Relaxed point defects in Mg3ZnO4 (Cm)

Each is one defect in a periodic cell, named by the atoms that it adds and removes. Nearby atoms may have rearranged, and its site needn't be the most stable one. Unless it was free, the lattice is the bulk crystal's, which may come from another functional.

One interstitial Zn atom (Mg27O36Zn10), loosely relaxed in r2SCAN:
73
Lattice="0 -9.8231 0 8.9291 0 4.9205 -8.5551 -4.9115 4.9702" pbc="T T T"
O -0.621 -8.047 0.724
O -0.54 -5.052 0.767
O 0.006 -1.631 1.085
O 2.743 -9.797 1.581
O 2.719 -3.295 1.569
Zn 0.425 -6.585 1.76
Zn 1.751 -1.623 2.075
Zn 2.226 -8.06 2.366
Zn 2.231 -5.04 2.35
Mg -1.326 -11.46 2.533
Mg -1.587 -8.215 2.453
Mg -1.56 -4.887 2.459
Mg 4.493 -3.256 2.5
Mg 4.515 -0.015 2.513
O -1.312 -6.555 3.525
O -1.309 -9.781 3.566
O 4.526 -8.236 3.624
O 4.507 -4.854 3.618
O -1.31 -3.315 3.566
O 4.489 -1.642 3.589
O 7.149 -3.228 3.945
O 7.128 -0.058 3.928
O -4.523 -13.105 4.017
O 1.294 -11.463 3.999
O -4.517 -9.813 4.026
O -4.48 -6.545 4.125
O 1.497 -8.222 4.197
O 1.47 -4.886 4.157
Mg 0.429 -9.786 4.534
Mg 0.501 -6.561 4.53
Mg 0.423 -3.313 4.534
Mg 6.204 -1.643 4.533
Mg -5.428 -11.459 4.61
Mg -5.445 -8.189 4.608
Mg 6.298 -8.225 4.591
Mg -5.446 -4.904 4.617
Mg 6.268 -4.858 4.583
Mg -2.759 -9.809 4.911
Mg 8.856 -9.805 4.91
Mg -2.763 -3.293 4.904
Mg 8.879 -3.29 4.923
Mg 3.051 -1.64 4.913
Mg -2.693 -6.551 4.973
Mg 3.245 -8.197 5.103
Mg 3.211 -4.902 5.083
O -2.615 -11.466 5.874
O -2.728 -8.199 6.026
O -2.727 -4.902 6.019
O 3.109 -9.893 6.06
O 3.059 -6.541 6.131
O 3.101 -3.218 6.054
O -0.037 -6.553 6.429
O 5.884 -11.462 6.476
O -5.304 -11.45 6.537
O 0.045 -9.801 6.476
O 5.608 -8.191 6.458
O 5.641 -4.898 6.459
O 0.048 -3.305 6.477
Zn -0.918 -11.465 6.75
Zn 4.808 -9.907 7.035
Zn -0.986 -8.192 7.001
Zn -0.987 -4.915 6.993
Zn 4.805 -3.196 7.025
Zn 4.753 -6.534 7.113
Mg 1.765 -9.802 7.447
Mg 1.648 -6.548 7.471
Mg 1.766 -3.296 7.456
Mg -3.642 -11.46 7.591
O 1.768 -11.458 8.52
O -1.733 -11.443 8.611
O 1.763 -8.185 8.567
O 1.759 -4.914 8.575
Mg 0.041 -11.448 9.361

One interstitial Zn atom (Mg27O36Zn10, charge +1, atomic moments summing to 0.7 μB), loosely relaxed in r2SCAN:
73
Lattice="0 -9.8231 0 8.9291 0 4.9205 -8.5551 -4.9115 4.9702" pbc="T T T"
Mg -0.006 -3.312 0.019
O -0.354 -8.042 0.868
O -0.246 -5.063 0.926
O -0.012 -1.633 1.071
O 2.761 -3.226 1.521
Zn 0.586 -6.615 1.88
Zn 1.716 -1.622 2.063
Zn 2.334 -8.252 2.441
Mg -1.545 -8.227 2.442
Zn 2.247 -4.851 2.384
Mg -1.355 -11.46 2.513
Mg -1.499 -4.88 2.452
O 4.406 -8.238 3.542
O -1.248 -6.561 3.506
O 4.402 -4.852 3.547
O -1.325 -9.8 3.566
O -1.323 -3.295 3.567
O 4.541 -1.647 3.611
O -4.518 -13.098 4.017
O 1.324 -11.46 3.991
O -4.511 -9.821 4.027
O 7.14 -9.827 3.962
O 7.17 -3.281 3.984
O -4.44 -6.547 4.059
O 1.402 -4.889 4.126
O 1.434 -8.211 4.161
Mg 0.4 -9.814 4.537
Mg 6.178 -8.229 4.519
Mg 6.154 -4.85 4.517
Mg 0.395 -3.277 4.54
Mg -5.454 -11.459 4.564
Mg -5.421 -8.176 4.558
Mg 0.467 -6.556 4.607
Mg -5.423 -4.919 4.567
Mg 6.261 -1.645 4.553
Mg -2.755 -9.811 4.915
Mg 8.893 -9.79 4.921
Mg -2.668 -6.552 4.938
Mg -2.761 -3.29 4.906
Mg 3.079 -1.64 4.921
Mg 3.182 -8.2 5.109
Mg 3.144 -4.895 5.073
O -2.723 -11.465 5.929
O -2.699 -8.187 6.017
O -2.692 -4.913 6.006
O 3.095 -9.88 6.058
O 3.055 -6.537 6.106
O 3.093 -3.23 6.053
O 5.66 -8.193 6.41
O 5.706 -4.895 6.422
O 0.011 -13.096 6.473
O -5.652 -11.455 6.525
O 5.857 -11.457 6.471
O 0.006 -9.823 6.469
O -0.033 -6.55 6.485
O -5.759 -4.961 6.504
Zn -0.992 -11.459 6.821
Zn 4.807 -9.889 7.029
Zn -0.975 -8.2 7.026
Zn -0.973 -4.897 7.015
Zn 4.814 -3.212 7.019
Zn 4.79 -6.532 7.052
Mg 1.736 -13.105 7.447
Mg 1.73 -9.816 7.44
Mg -4.038 -8.117 7.433
Mg -4.001 -4.991 7.446
Mg -3.841 -11.45 7.525
Mg 1.666 -6.548 7.49
O 1.739 -11.459 8.515
O 1.774 -8.193 8.551
O 1.769 -4.907 8.559
O -1.731 -11.445 8.706
Mg 0.062 -11.441 9.465

One interstitial Zn atom (Mg60O80Zn21, charge +2), relaxed in r2SCAN:
161
Lattice="-0.374 -8.1859 -9.8906 0.374 -8.1859 9.8906 -11.6561 -6.5487 0.0331" pbc="T T T"
Mg -12.004 -14.705 -9.83
O -6.223 -11.457 -8.799
O -3.48 -9.813 -8.357
Zn -4.463 -11.458 -7.83
Zn -9.977 -13.328 -7.743
Mg -7.558 -11.457 -7.381
Mg -1.762 -9.839 -7.378
O -7.573 -13.121 -6.338
O -1.698 -11.464 -6.292
O -7.57 -9.796 -6.334
O -1.701 -8.196 -6.289
O -10.685 -13.025 -5.906
O -4.898 -11.454 -5.898
O -4.857 -8.175 -5.882
O -10.673 -16.355 -5.849
Mg -5.811 -13.108 -5.377
Mg -5.815 -9.807 -5.373
Mg -11.621 -18.006 -5.318
Mg -11.628 -14.733 -5.315
Mg -11.511 -11.456 -4.994
Mg -3.138 -11.457 -4.96
Mg -8.917 -16.383 -4.92
Mg -8.901 -13.107 -4.892
Mg -8.899 -9.81 -4.89
Mg -3.114 -8.202 -4.923
O -3.153 -13.095 -3.882
O -3.13 -9.837 -3.85
O -3.089 -6.549 -3.864
O -8.933 -18.012 -3.835
O -8.976 -14.741 -3.841
O -9.052 -11.459 -3.845
O -8.961 -8.176 -3.837
O -6.283 -13.085 -3.468
O -6.276 -9.834 -3.462
O -6.228 -16.377 -3.415
O -0.394 -11.458 -3.427
O -0.392 -8.189 -3.428
O -6.199 -6.54 -3.406
O -0.411 -4.917 -3.231
Zn -7.208 -14.743 -2.876
Zn -1.404 -13.09 -2.934
Zn -7.241 -11.46 -2.864
Zn -1.386 -9.834 -2.866
Zn -7.193 -8.17 -2.874
Zn -1.393 -6.597 -2.807
Zn -1.376 -3.23 -2.796
Mg -4.502 -16.372 -2.452
Mg -4.543 -13.094 -2.488
Mg -4.54 -9.829 -2.48
Mg -10.311 -18.007 -2.446
Mg -10.328 -14.749 -2.402
Mg -10.315 -8.171 -2.399
Mg -4.469 -6.548 -2.439
Mg -10.297 -11.461 -2.296
O -10.237 -19.645 -1.354
O -4.454 -14.721 -1.391
O -4.482 -11.462 -1.391
O -4.411 -8.208 -1.38
O -4.399 -4.911 -1.355
O -10.25 -16.399 -1.315
O -10.258 -13.132 -1.291
O -10.25 -9.79 -1.29
O -1.801 -13.09 -0.976
O -7.58 -18.013 -0.905
O -1.719 -16.333 -0.898
O -7.567 -14.718 -0.945
O -7.619 -11.462 -0.938
O -1.729 -9.863 -0.906
O -7.548 -8.204 -0.943
O -1.761 -6.575 -0.884
O -1.75 -3.251 -0.877
Mg -8.525 -19.646 -0.39
Mg -8.492 -16.349 -0.436
Mg -2.745 -14.724 -0.445
Mg -8.524 -13.11 -0.372
Mg -2.764 -11.463 -0.45
Mg -8.513 -9.809 -0.372
Mg -2.7 -8.221 -0.4
Mg -8.478 -6.573 -0.437
Mg -2.682 -4.911 -0.387
Mg -0.056 -13.094 -0.165
Mg -5.817 -18.01 0
Mg -5.832 -14.724 -0.007
Mg -5.865 -11.46 -0.005
Mg -5.807 -8.198 -0.005
Mg -0.01 -6.57 0.035
Mg -5.806 -4.911 0.008
Mg 0 -3.253 0.04
Mg -11.643 -16.4 0.055
O -5.81 -16.363 1.071
O -5.862 -13.093 1.088
O -5.855 -9.83 1.088
O -0.006 -8.226 1.113
O -5.79 -6.56 1.072
O -0.013 -4.913 1.096
O 0.002 -1.597 1.119
O -11.609 -21.184 1.202
O -11.606 -18.106 1.206
O -8.831 -16.226 1.504
O -3.133 -14.719 1.494
O -3.136 -11.463 1.49
O -3.106 -8.216 1.526
O -8.82 -6.692 1.5
O -3.109 -4.906 1.536
O -9.013 -19.644 1.601
O -8.933 -13.077 1.55
O -8.927 -9.848 1.55
Zn -9.629 -17.776 2.142
Zn -4.095 -16.376 2.068
Zn -9.933 -14.663 2.115
Zn -4.134 -13.087 2.059
Zn -9.929 -11.46 2.111
Zn -4.127 -9.821 2.077
Zn -9.917 -8.254 2.117
Zn -4.058 -6.56 2.063
Zn -11.105 -19.653 2.429
Mg -7.116 -16.298 2.514
Mg -1.485 -14.814 2.501
Mg -7.215 -13.081 2.52
Mg -1.487 -11.377 2.499
Mg -7.205 -9.844 2.523
Mg -1.393 -8.177 2.51
Mg -7.1 -6.621 2.509
Mg -1.384 -4.911 2.508
O -7.109 -14.7 3.623
O -1.142 -13.096 3.563
O -7.12 -11.466 3.617
O -1.31 -9.813 3.604
O -7.127 -8.218 3.616
O -1.321 -6.549 3.595
O -10.305 -18.076 3.991
O -10.287 -14.745 4.046
O -4.391 -13.088 4.014
O -4.444 -9.837 4.023
O -4.502 -6.563 3.998
O -10.298 -11.459 4.05
Mg -11.242 -16.369 4.579
Mg -5.382 -14.702 4.566
Mg -11.246 -13.098 4.573
Mg -5.391 -11.47 4.557
Mg -5.406 -8.215 4.56
Mg -2.748 -6.555 4.942
Mg -8.53 -14.72 4.975
Mg -2.665 -13.093 4.969
Mg -8.54 -11.462 4.972
Mg -2.712 -9.811 4.981
O -2.696 -11.462 6.041
O -8.545 -13.094 6.064
O -2.731 -8.175 6.053
O -5.813 -11.459 6.483
O -0.003 -9.823 6.468
O -0.013 -6.539 6.466
Zn -6.802 -13.082 7.042
Zn -6.818 -9.838 7.03
Zn -0.985 -8.171 7.033
Mg -9.928 -13.097 7.447
Mg -4.087 -11.46 7.453
O -4.03 -9.814 8.533
O -9.866 -14.707 8.578
O -7.197 -13.09 8.993
Mg -2.315 -9.793 9.501
